Relaxed structures from a DFT study of P on Al's site at the 1/2⟨110⟩ edge dislocation in Al (Fm-3m)

They can include metastable forms and reference structures, such as a clean host or a free molecule. Learned potentials proposed many of the starting structures, and made any amorphous part.

The defect in the dipole's cell (Al743P), relaxed in PBEsol with the first 496 atoms held:
744
Lattice="44.2214 0 0 0.0733 27.8419 2.4589 0 0 9.8355" pbc="T T T"
Al 5.705 1.381 0.748
Al 17.616 1.38 0.744
Al 8.663 1.494 0.717
Al 11.652 1.538 0.703
Al 14.649 1.497 0.713
Al 41.128 0.952 0.814
Al 44.054 1.094 0.795
Al 2.763 1.239 0.775
Al 20.571 1.227 0.774
Al 29.549 7.71 0.784
Al 32.38 7.662 0.786
Al 35.214 7.672 0.785
Al 38.047 7.735 0.78
Al 26.724 7.805 0.781
Al 40.875 7.838 0.775
Al 23.913 7.932 0.781
Al 43.688 7.966 0.775
Al 2.254 8.104 0.787
Al 21.132 8.079 0.795
Al 18.395 8.247 0.841
Al 4.997 8.258 0.827
Al 7.69 8.405 0.917
Al 15.707 8.394 0.939
Al 10.361 8.413 1.019
Al 13.035 8.398 1.031
Al 7.086 3.719 1.524
Al 16.238 3.718 1.517
Al 10.112 3.793 1.476
Al 13.195 3.79 1.47
Al 39.597 3.172 1.621
Al 42.499 3.298 1.605
Al 1.188 3.435 1.587
Al 22.164 3.411 1.589
Al 4.118 3.578 1.564
Al 19.221 3.568 1.561
Al 30.992 10.008 1.591
Al 33.796 9.988 1.591
Al 36.602 10.023 1.591
Al 28.193 10.083 1.593
Al 39.405 10.11 1.591
Al 25.406 10.202 1.598
Al 42.198 10.234 1.595
Al 0.751 10.38 1.605
Al 22.637 10.352 1.61
Al 3.505 10.539 1.625
Al 19.889 10.521 1.634
Al 41.995 17.297 1.618
Al 0.529 17.454 1.637
Al 3.306 17.599 1.646
Al 20.097 17.596 1.641
Al 6.101 17.719 1.649
Al 17.312 17.719 1.646
Al 8.904 17.8 1.65
Al 11.71 17.828 1.65
Al 14.514 17.8 1.649
Al 6.241 10.697 1.658
Al 17.155 10.689 1.668
Al 8.977 10.79 1.696
Al 11.7 10.8 1.716
Al 14.421 10.78 1.704
Al 11.655 6.036 2.095
Al 8.524 6.027 2.199
Al 14.783 6.018 2.173
Al 5.454 5.922 2.335
Al 17.883 5.912 2.322
Al 35.23 5.352 2.439
Al 38.097 5.42 2.431
Al 26.625 5.492 2.425
Al 40.967 5.527 2.42
Al 23.745 5.62 2.411
Al 43.842 5.652 2.407
Al 2.512 5.784 2.388
Al 20.845 5.761 2.386
Al 37.968 12.394 2.403
Al 40.745 12.508 2.413
Al 24.095 12.63 2.425
Al 43.51 12.657 2.426
Al 2.047 12.819 2.445
Al 21.346 12.799 2.448
Al 1.468 26.739 2.443
Al 4.394 26.88 2.424
Al 19.069 26.879 2.423
Al 7.321 27.003 2.404
Al 16.133 27.007 2.401
Al 4.802 12.976 2.467
Al 18.598 12.964 2.473
Al 7.563 13.094 2.491
Al 10.326 13.146 2.512
Al 13.083 13.143 2.515
Al 15.841 13.085 2.497
Al 43.249 19.729 2.456
Al 1.818 19.867 2.466
Al 4.633 19.992 2.464
Al 18.784 19.995 2.46
Al 7.463 20.091 2.46
Al 10.297 20.148 2.455
Al 13.13 20.15 2.454
Al 15.961 20.096 2.456
Al 42.76 26.595 2.463
Al 1.297 1.166 3.244
Al 4.233 1.311 3.221
Al 19.095 1.305 3.219
Al 7.181 1.444 3.191
Al 16.135 1.446 3.186
Al 10.153 1.526 3.166
Al 13.155 1.528 3.164
Al 30.964 7.679 3.245
Al 33.797 7.66 3.245
Al 36.631 7.697 3.241
Al 28.135 7.753 3.241
Al 39.463 7.782 3.236
Al 25.316 7.866 3.239
Al 42.284 7.9 3.233
Al 0.865 8.034 3.237
Al 22.517 8.003 3.244
Al 42.077 14.936 3.246
Al 42.591 1.023 3.263
Al 3.632 8.179 3.261
Al 19.757 8.16 3.271
Al 6.349 8.34 3.325
Al 17.047 8.333 3.343
Al 0.611 15.098 3.266
Al 20.027 15.244 3.281
Al 3.373 15.255 3.282
Al 6.145 15.385 3.292
Al 17.263 15.379 3.293
Al 8.927 15.467 3.3
Al 11.709 15.494 3.305
Al 14.488 15.464 3.302
Al 0.233 22.114 3.297
Al 3.112 22.243 3.283
Al 5.983 22.359 3.272
Al 8.851 22.444 3.263
Al 14.583 22.448 3.261
Al 17.453 22.364 3.269
Al 11.717 22.477 3.258
Al 9.027 8.428 3.433
Al 11.697 8.394 3.499
Al 14.37 8.41 3.452
Al 11.652 3.796 3.923
Al 2.65 3.506 4.036
Al 20.697 3.488 4.035
Al 17.735 3.647 4
Al 5.596 3.651 4.005
Al 8.59 3.769 3.958
Al 14.726 3.768 3.95
Al 32.394 9.991 4.05
Al 35.199 9.999 4.049
Al 38.005 10.061 4.05
Al 38.147 3.118 4.088
Al 41.047 3.233 4.072
Al 23.627 3.337 4.059
Al 43.952 3.366 4.055
Al 29.592 10.04 4.051
Al 26.798 10.138 4.054
Al 40.803 10.168 4.051
Al 24.019 10.274 4.062
Al 43.587 10.305 4.057
Al 21.261 10.434 4.079
Al 2.13 10.458 4.072
Al 4.874 10.62 4.099
Al 18.521 10.609 4.109
Al 15.787 10.747 4.146
Al 7.609 10.757 4.136
Al 43.371 17.377 4.088
Al 1.915 17.529 4.102
Al 4.702 17.663 4.107
Al 18.706 17.662 4.103
Al 7.502 17.765 4.108
Al 10.307 17.821 4.109
Al 13.113 17.821 4.108
Al 15.914 17.766 4.107
Al 42.873 24.327 4.119
Al 1.567 24.467 4.101
Al 4.472 24.598 4.084
Al 18.979 24.6 4.082
Al 7.372 24.71 4.068
Al 16.072 24.715 4.065
Al 10.271 24.779 4.057
Al 13.17 24.782 4.056
Al 10.341 10.801 4.169
Al 13.059 10.794 4.173
Al 10.096 6.039 4.586
Al 13.213 6.032 4.57
Al 6.968 5.985 4.738
Al 16.353 5.978 4.715
Al 19.376 5.836 4.822
Al 3.973 5.853 4.828
Al 11.724 27.094 4.846
Al 33.797 5.339 4.899
Al 28.062 5.438 4.89
Al 36.663 5.38 4.894
Al 39.532 5.47 4.885
Al 25.187 5.554 4.878
Al 42.403 5.588 4.873
Al 1.063 5.718 4.858
Al 22.299 5.689 4.859
Al 39.358 12.445 4.867
Al 42.129 12.58 4.878
Al 0.669 12.738 4.894
Al 22.72 12.714 4.894
Al 3.424 12.899 4.914
Al 19.973 12.884 4.919
Al 6.181 13.042 4.938
Al 17.221 13.032 4.944
Al 0.419 19.799 4.922
Al 3.223 19.931 4.925
Al 6.047 20.046 4.921
Al 17.374 20.05 4.917
Al 8.88 20.126 4.916
Al 14.546 20.129 4.914
Al 11.713 20.156 4.913
Al 44.226 26.667 4.911
Al 2.931 26.811 4.892
Al 5.857 26.946 4.872
Al 17.601 26.947 4.871
Al 8.787 27.05 4.854
Al 14.664 27.054 4.852
Al 8.945 13.128 4.961
Al 14.462 13.121 4.967
Al 11.705 13.151 4.976
Al 8.663 1.494 5.635
Al 11.652 1.538 5.621
Al 14.649 1.497 5.631
Al 41.128 0.952 5.732
Al 44.054 1.094 5.713
Al 2.763 1.239 5.692
Al 20.571 1.227 5.692
Al 5.705 1.381 5.666
Al 17.616 1.38 5.662
Al 29.549 7.71 5.702
Al 32.38 7.662 5.704
Al 35.214 7.672 5.702
Al 38.047 7.735 5.698
Al 26.724 7.805 5.698
Al 40.875 7.838 5.693
Al 23.913 7.932 5.698
Al 43.688 7.966 5.693
Al 2.254 8.104 5.704
Al 21.132 8.079 5.712
Al 4.997 8.258 5.745
Al 40.7 14.858 5.694
Al 43.454 15.017 5.716
Al 1.99 15.178 5.734
Al 21.405 15.164 5.73
Al 4.758 15.325 5.746
Al 18.647 15.317 5.747
Al 1.674 22.179 5.749
Al 4.548 22.304 5.736
Al 18.89 22.308 5.734
Al 7.418 22.407 5.726
Al 16.018 22.412 5.723
Al 10.284 22.468 5.719
Al 13.15 22.47 5.718
Al 18.395 8.247 5.759
Al 7.69 8.405 5.835
Al 7.536 15.433 5.756
Al 15.876 15.428 5.757
Al 10.318 15.488 5.762
Al 13.099 15.486 5.763
Al 43.008 22.048 5.767
Al 10.361 8.413 5.937
Al 13.035 8.397 5.948
Al 15.707 8.394 5.856
Al 7.086 3.719 6.442
Al 16.238 3.718 6.435
Al 10.112 3.792 6.393
Al 13.195 3.789 6.388
Al 39.597 3.172 6.539
Al 42.499 3.298 6.522
Al 1.188 3.435 6.505
Al 22.164 3.411 6.507
Al 4.118 3.578 6.481
Al 19.221 3.568 6.479
Al 30.992 10.008 6.509
Al 33.796 9.988 6.508
Al 36.602 10.023 6.508
Al 28.193 10.083 6.511
Al 39.405 10.11 6.509
Al 25.406 10.202 6.516
Al 42.198 10.234 6.512
Al 0.751 10.38 6.522
Al 22.637 10.352 6.528
Al 3.505 10.539 6.543
Al 41.995 17.297 6.536
Al 5.922 24.658 6.534
Al 17.525 24.662 6.532
Al 8.822 24.752 6.52
Al 11.72 24.79 6.514
Al 14.621 24.756 6.518
Al 19.889 10.521 6.552
Al 6.241 10.697 6.576
Al 17.155 10.689 6.586
Al 8.977 10.79 6.614
Al 11.7 10.8 6.634
Al 14.421 10.78 6.622
Al 0.529 17.454 6.555
Al 3.306 17.599 6.564
Al 20.097 17.596 6.559
Al 6.101 17.719 6.567
Al 17.312 17.719 6.564
Al 8.904 17.8 6.567
Al 11.71 17.828 6.567
Al 14.514 17.8 6.566
Al 0.112 24.398 6.568
Al 3.02 24.534 6.551
Al 11.655 6.036 7.013
Al 8.525 6.027 7.116
Al 14.782 6.018 7.09
Al 17.883 5.912 7.24
Al 38.097 5.42 7.349
Al 26.625 5.492 7.343
Al 40.967 5.527 7.338
Al 23.745 5.62 7.328
Al 43.842 5.652 7.325
Al 2.512 5.784 7.306
Al 20.845 5.761 7.304
Al 5.454 5.922 7.253
Al 37.968 12.394 7.321
Al 40.745 12.508 7.331
Al 24.095 12.63 7.343
Al 43.51 12.657 7.344
Al 4.394 26.88 7.342
Al 19.069 26.879 7.341
Al 7.321 27.003 7.321
Al 16.133 27.007 7.319
Al 10.255 27.081 7.307
Al 13.195 27.084 7.307
Al 35.23 5.352 7.356
Al 2.047 12.819 7.362
Al 21.346 12.799 7.365
Al 4.802 12.976 7.385
Al 18.598 12.964 7.391
Al 7.563 13.094 7.408
Al 10.326 13.146 7.43
Al 13.083 13.143 7.433
Al 15.841 13.085 7.415
Al 43.249 19.729 7.374
Al 1.818 19.867 7.383
Al 4.633 19.992 7.382
Al 18.784 19.995 7.377
Al 7.463 20.091 7.377
Al 10.297 20.148 7.373
Al 13.13 20.15 7.372
Al 15.961 20.096 7.374
Al 42.76 26.595 7.38
Al 1.468 26.739 7.361
Al 4.233 1.311 8.139
Al 19.095 1.305 8.136
Al 7.181 1.444 8.108
Al 16.135 1.446 8.104
Al 10.153 1.526 8.083
Al 13.154 1.528 8.081
Al 42.591 1.023 8.18
Al 1.297 1.166 8.161
Al 30.964 7.68 8.162
Al 33.797 7.66 8.162
Al 36.631 7.697 8.159
Al 28.135 7.753 8.158
Al 39.463 7.782 8.153
Al 25.316 7.866 8.156
Al 42.284 7.9 8.15
Al 0.865 8.034 8.155
Al 22.518 8.003 8.161
Al 3.632 8.179 8.178
Al 19.757 8.159 8.188
Al 6.349 8.34 8.242
Al 42.077 14.936 8.164
Al 0.611 15.098 8.184
Al 20.027 15.244 8.198
Al 3.373 15.255 8.199
Al 6.145 15.385 8.21
Al 17.263 15.379 8.211
Al 8.927 15.467 8.218
Al 11.709 15.494 8.223
Al 14.488 15.464 8.22
Al 0.233 22.114 8.215
Al 3.112 22.243 8.201
Al 5.983 22.359 8.19
Al 8.851 22.444 8.18
Al 14.583 22.448 8.178
Al 17.453 22.364 8.187
Al 11.717 22.477 8.176
Al 17.047 8.334 8.26
Al 9.026 8.428 8.35
Al 11.697 8.394 8.416
Al 14.37 8.41 8.369
Al 11.652 3.796 8.841
Al 17.735 3.647 8.917
Al 5.597 3.651 8.922
Al 8.59 3.769 8.875
Al 14.726 3.768 8.867
Al 38.147 3.118 9.005
Al 41.047 3.233 8.989
Al 23.627 3.337 8.976
Al 43.952 3.366 8.972
Al 2.649 3.506 8.953
Al 20.697 3.488 8.953
Al 29.592 10.04 8.968
Al 32.394 9.991 8.967
Al 35.199 9.999 8.967
Al 26.798 10.138 8.971
Al 38.005 10.061 8.967
Al 40.803 10.168 8.969
Al 24.019 10.274 8.979
Al 43.587 10.305 8.975
Al 21.261 10.434 8.996
Al 2.13 10.458 8.99
Al 4.874 10.62 9.017
Al 18.522 10.609 9.026
Al 43.371 17.377 9.005
Al 1.915 17.529 9.019
Al 4.702 17.663 9.024
Al 18.706 17.662 9.021
Al 7.502 17.765 9.025
Al 10.307 17.821 9.026
Al 13.113 17.821 9.025
Al 15.914 17.766 9.024
Al 42.874 24.327 9.037
Al 1.567 24.467 9.018
Al 4.472 24.598 9.001
Al 18.979 24.6 8.999
Al 7.372 24.71 8.985
Al 16.072 24.715 8.983
Al 10.271 24.779 8.975
Al 13.17 24.782 8.974
Al 15.787 10.747 9.063
Al 7.609 10.757 9.053
Al 10.341 10.801 9.086
Al 13.059 10.794 9.09
Al 10.095 6.039 9.503
Al 13.213 6.032 9.488
Al 16.352 5.978 9.631
Al 19.376 5.836 9.739
Al 3.973 5.853 9.745
Al 6.968 5.985 9.654
Al 33.797 5.339 9.816
Al 28.062 5.438 9.807
Al 36.663 5.38 9.811
Al 39.532 5.47 9.802
Al 25.187 5.554 9.795
Al 42.403 5.588 9.79
Al 1.063 5.718 9.775
Al 22.299 5.689 9.777
Al 39.358 12.445 9.784
Al 42.129 12.58 9.795
Al 0.669 12.738 9.811
Al 22.72 12.714 9.812
Al 3.424 12.899 9.832
Al 19.973 12.884 9.837
Al 0.419 19.799 9.839
Al 3.223 19.932 9.842
Al 6.047 20.046 9.838
Al 17.374 20.05 9.834
Al 8.88 20.126 9.833
Al 14.546 20.129 9.831
Al 11.713 20.156 9.83
Al 44.226 26.667 9.828
Al 2.931 26.811 9.81
Al 5.857 26.946 9.79
Al 17.601 26.948 9.788
Al 8.787 27.05 9.771
Al 11.724 27.094 9.764
Al 14.664 27.054 9.77
Al 6.181 13.042 9.855
Al 17.221 13.032 9.861
Al 8.945 13.128 9.878
Al 14.462 13.122 9.884
Al 11.705 13.151 9.893
Al 40.7 14.858 10.611
Al 43.454 15.017 10.633
Al 21.405 15.164 10.648
Al 7.418 22.407 10.643
Al 16.018 22.412 10.64
Al 10.284 22.468 10.636
Al 13.15 22.47 10.635
Al 1.99 15.178 10.651
Al 4.758 15.325 10.664
Al 18.647 15.317 10.664
Al 7.536 15.433 10.673
Al 15.876 15.428 10.674
Al 10.318 15.488 10.68
Al 13.099 15.486 10.681
Al 43.008 22.048 10.684
Al 1.674 22.179 10.666
Al 4.548 22.304 10.654
Al 18.89 22.308 10.651
Al 17.525 24.662 11.449
Al 8.822 24.751 11.437
Al 11.72 24.79 11.431
Al 14.621 24.756 11.435
Al 0.112 24.398 11.485
Al 3.02 24.534 11.468
Al 5.922 24.658 11.452
Al 10.255 27.081 12.225
Al 13.195 27.084 12.224
Al 32.331 0.701 0.827
Al 35.266 0.736 0.832
Al 29.41 0.766 0.818
Al 38.206 0.836 0.831
Al 26.471 0.906 0.805
Al 23.521 1.07 0.795
Al 31.062 17.025 1.542
Al 33.78 17.003 1.539
Al 30.901 3.045 1.625
Al 33.795 3.021 1.631
Al 28.004 3.128 1.617
Al 36.694 3.075 1.631
Al 25.092 3.261 1.605
Al 36.515 17.024 1.562
Al 28.334 17.109 1.585
Al 39.25 17.142 1.594
Al 25.599 17.264 1.612
Al 22.857 17.44 1.631
Al 32.451 19.4 2.243
Al 35.119 19.348 2.291
Al 29.774 19.436 2.293
Al 32.364 5.34 2.438
Al 29.497 5.39 2.433
Al 32.401 12.326 2.397
Al 35.185 12.331 2.4
Al 29.627 12.377 2.403
Al 26.856 12.48 2.413
Al 37.785 19.432 2.369
Al 27.081 19.526 2.418
Al 40.491 19.579 2.43
Al 24.355 19.711 2.449
Al 22.011 26.728 2.442
Al 21.585 19.865 2.46
Al 30.906 26.222 2.481
Al 33.889 26.245 2.497
Al 27.94 26.383 2.466
Al 36.891 26.351 2.51
Al 39.83 26.46 2.483
Al 24.959 26.57 2.461
Al 22.047 1.148 3.244
Al 31.033 14.692 3.201
Al 33.788 14.66 3.194
Al 36.554 14.691 3.208
Al 28.281 14.769 3.221
Al 39.318 14.791 3.226
Al 25.525 14.905 3.24
Al 30.872 0.743 3.271
Al 33.799 0.717 3.29
Al 27.942 0.836 3.272
Al 36.741 0.785 3.291
Al 39.67 0.893 3.282
Al 24.994 0.99 3.26
Al 22.778 15.077 3.262
Al 26.113 21.95 3.346
Al 41.568 21.977 3.319
Al 23.208 22.108 3.297
Al 20.324 22.246 3.282
Al 38.629 21.853 3.376
Al 29.17 21.798 3.474
Al 35.613 21.759 3.52
Al 32.439 21.746 3.617
Al 32.419 17.02 3.997
Al 35.146 16.994 4.011
Al 29.703 17.073 4.016
Al 37.882 17.074 4.038
Al 32.349 3.024 4.092
Al 35.244 3.041 4.09
Al 29.453 3.079 4.083
Al 26.549 3.192 4.07
Al 26.965 17.171 4.059
Al 40.62 17.22 4.067
Al 24.23 17.353 4.082
Al 21.479 17.521 4.096
Al 27.783 24.138 4.133
Al 39.953 24.192 4.139
Al 24.817 24.31 4.124
Al 21.892 24.462 4.098
Al 30.848 23.968 4.188
Al 33.986 24 4.181
Al 37.006 24.076 4.183
Al 31.099 19.435 4.72
Al 33.773 19.369 4.711
Al 28.429 19.444 4.832
Al 36.444 19.372 4.789
Al 30.932 5.355 4.895
Al 31.014 12.343 4.86
Al 33.794 12.321 4.857
Al 28.24 12.423 4.866
Al 36.577 12.356 4.861
Al 25.473 12.55 4.878
Al 39.129 19.506 4.864
Al 25.725 19.623 4.893
Al 41.862 19.653 4.907
Al 22.976 19.793 4.917
Al 20.188 19.934 4.92
Al 32.404 26.245 4.94
Al 29.416 26.318 4.927
Al 26.445 26.484 4.926
Al 41.298 26.528 4.932
Al 23.484 26.65 4.912
Al 20.538 26.806 4.891
Al 35.397 26.303 4.966
Al 38.363 26.402 4.957
Al 29.404 0.779 5.741
Al 38.205 0.834 5.747
Al 26.467 0.911 5.726
Al 23.521 1.068 5.712
Al 29.657 14.722 5.667
Al 32.411 14.667 5.653
Al 35.17 14.669 5.661
Al 37.938 14.734 5.677
Al 26.901 14.828 5.69
Al 24.151 14.991 5.71
Al 21.764 22.18 5.749
Al 32.338 0.714 5.754
Al 35.276 0.747 5.756
Al 27.608 21.872 5.82
Al 40.106 21.915 5.801
Al 24.66 22.036 5.773
Al 37.12 21.802 5.9
Al 34.05 21.759 5.988
Al 30.834 21.794 6.078
Al 28.002 3.131 6.537
Al 36.698 3.078 6.549
Al 25.089 3.263 6.524
Al 31.064 17.043 6.46
Al 33.779 17.002 6.463
Al 36.513 17.027 6.484
Al 28.336 17.105 6.501
Al 39.25 17.143 6.511
Al 25.602 17.267 6.531
Al 22.859 17.44 6.549
Al 20.435 24.535 6.549
Al 30.902 3.039 6.55
Al 33.797 3.024 6.553
Al 32.465 24.003 6.638
Al 35.492 24.037 6.647
Al 29.279 24.051 6.607
Al 38.481 24.128 6.619
Al 26.306 24.224 6.589
Al 41.418 24.261 6.588
Al 23.355 24.386 6.569
Al 29.77 19.417 7.248
Al 32.427 19.433 7.169
Al 35.098 19.368 7.197
Al 32.402 12.325 7.316
Al 35.185 12.332 7.319
Al 29.627 12.377 7.321
Al 26.856 12.48 7.331
Al 37.776 19.432 7.289
Al 27.086 19.544 7.32
Al 40.488 19.58 7.348
Al 32.364 5.34 7.357
Al 29.499 5.39 7.353
Al 24.357 19.712 7.366
Al 21.588 19.867 7.379
Al 30.907 26.322 7.359
Al 33.915 26.286 7.429
Al 36.887 26.348 7.421
Al 27.925 26.407 7.395
Al 39.832 26.461 7.403
Al 24.962 26.566 7.377
Al 22.011 26.728 7.36
Al 31.035 14.694 8.117
Al 33.786 14.667 8.115
Al 36.553 14.694 8.128
Al 28.28 14.773 8.14
Al 39.318 14.791 8.144
Al 30.87 0.715 8.207
Al 33.803 0.714 8.213
Al 27.939 0.835 8.192
Al 36.745 0.789 8.213
Al 39.67 0.893 8.199
Al 24.993 0.991 8.179
Al 22.048 1.148 8.161
Al 25.525 14.906 8.158
Al 22.778 15.077 8.18
Al 26.11 21.952 8.249
Al 41.568 21.977 8.237
Al 23.206 22.109 8.22
Al 20.323 22.246 8.198
Al 38.631 21.853 8.298
Al 29.085 21.815 8.373
Al 35.593 21.769 8.417
Al 32.612 21.817 8.481
Al 35.142 17.006 8.928
Al 29.709 17.075 8.944
Al 32.411 17.051 8.92
Al 30.861 24.097 8.932
Al 32.348 3.023 9.01
Al 35.244 3.041 9.011
Al 29.454 3.079 9.002
Al 26.548 3.193 8.989
Al 37.88 17.075 8.955
Al 26.967 17.178 8.973
Al 40.619 17.219 8.984
Al 24.232 17.355 8.998
Al 21.479 17.521 9.013
Al 24.825 24.307 9.037
Al 21.891 24.463 9.017
Al 34.019 24.046 9.141
Al 27.778 24.148 9.069
Al 36.996 24.073 9.092
Al 39.956 24.194 9.061
Al 33.761 19.403 9.627
Al 28.415 19.437 9.747
Al 36.434 19.378 9.702
Al 31.088 19.586 9.684
Al 30.931 5.359 9.812
Al 31.014 12.345 9.776
Al 33.794 12.32 9.774
Al 28.239 12.421 9.783
Al 36.577 12.356 9.777
Al 25.474 12.551 9.795
Al 39.127 19.504 9.78
Al 25.722 19.624 9.813
Al 41.862 19.653 9.823
Al 22.976 19.793 9.834
Al 20.186 19.932 9.837
Al 26.439 26.486 9.849
Al 23.484 26.649 9.828
Al 20.54 26.806 9.81
Al 32.401 26.236 9.881
Al 29.418 26.308 9.86
Al 35.414 26.315 9.899
Al 38.364 26.401 9.873
Al 41.299 26.529 9.851
P 30.839 22.098 10.314
Al 29.655 14.716 10.587
Al 32.412 14.668 10.569
Al 35.17 14.669 10.577
Al 37.939 14.732 10.593
Al 26.9 14.832 10.605
Al 24.151 14.99 10.627
Al 40.107 21.913 10.719
Al 24.663 22.033 10.689
Al 21.762 22.179 10.667
Al 37.115 21.799 10.807
Al 27.578 21.852 10.782
Al 34.073 21.74 11.005
Al 32.378 23.891 11.542
Al 29.322 23.972 11.507
Al 38.476 24.126 11.532
Al 26.291 24.225 11.516
Al 41.419 24.26 11.506
Al 23.358 24.384 11.483
Al 20.433 24.534 11.467
Al 35.517 24.037 11.586
